Relaxed surfaces of BaAs4Ta26W20 (P4/mmm)

Miller indices refer to the conventional cell with roughly a = 4.6 Å, c = 42.8 Å. A slab's termination, or an adsorbate's site, needn't be the most stable one. Unless it was free, the lattice is the bulk crystal's, which may come from another functional.

A (001) slab (4 As, 1 Ba, 26 Ta and 20 W atoms), relaxed in r2SCAN+rVV10 with the first 40 atoms held:
51
Lattice="4.6034 0 0 0 4.6034 0 0 0 55.7982" pbc="T T F"
W 0 0 12.365
W 2.302 2.302 12.368
Ta 2.302 0 13.988
Ta 0 2.302 13.988
W 0 0 15.577
W 2.302 2.302 15.581
Ta 2.302 0 17.166
Ta 0 2.302 17.166
W 0 0 18.758
W 2.302 2.302 18.763
Ta 2.302 0 20.347
Ta 0 2.302 20.347
W 0 0 21.935
W 2.302 2.302 21.936
Ta 2.302 0 23.526
Ta 0 2.302 23.526
W 0 0 25.114
W 2.302 2.302 25.114
Ta 2.302 0 26.703
Ta 0 2.302 26.703
W 0 0 28.292
W 2.302 2.302 28.292
Ta 2.302 0 29.881
Ta 0 2.302 29.881
W 0 0 31.471
W 2.302 2.302 31.471
Ta 2.302 0 33.06
Ta 0 2.302 33.06
W 0 0 34.648
W 2.302 2.302 34.644
Ta 2.302 0 36.24
Ta 0 2.302 36.24
W 0 0 37.829
W 2.302 2.302 37.825
Ta 2.302 0 39.418
Ta 0 2.302 39.418
W 0 0 41.042
W 2.302 2.302 41.039
Ta 2.302 0 42.579
Ta 0 2.302 42.579
As 2.302 0 7.932
As 0 2.302 7.932
Ta 0 0 9.121
Ta 2.302 2.302 9.12
Ta 2.302 0 10.822
Ta 0 2.302 10.822
Ta 0 0 44.225
Ta 2.302 2.302 44.293
As 2.302 0 45.531
As 0 2.302 45.531
Ba 0 0 47.78
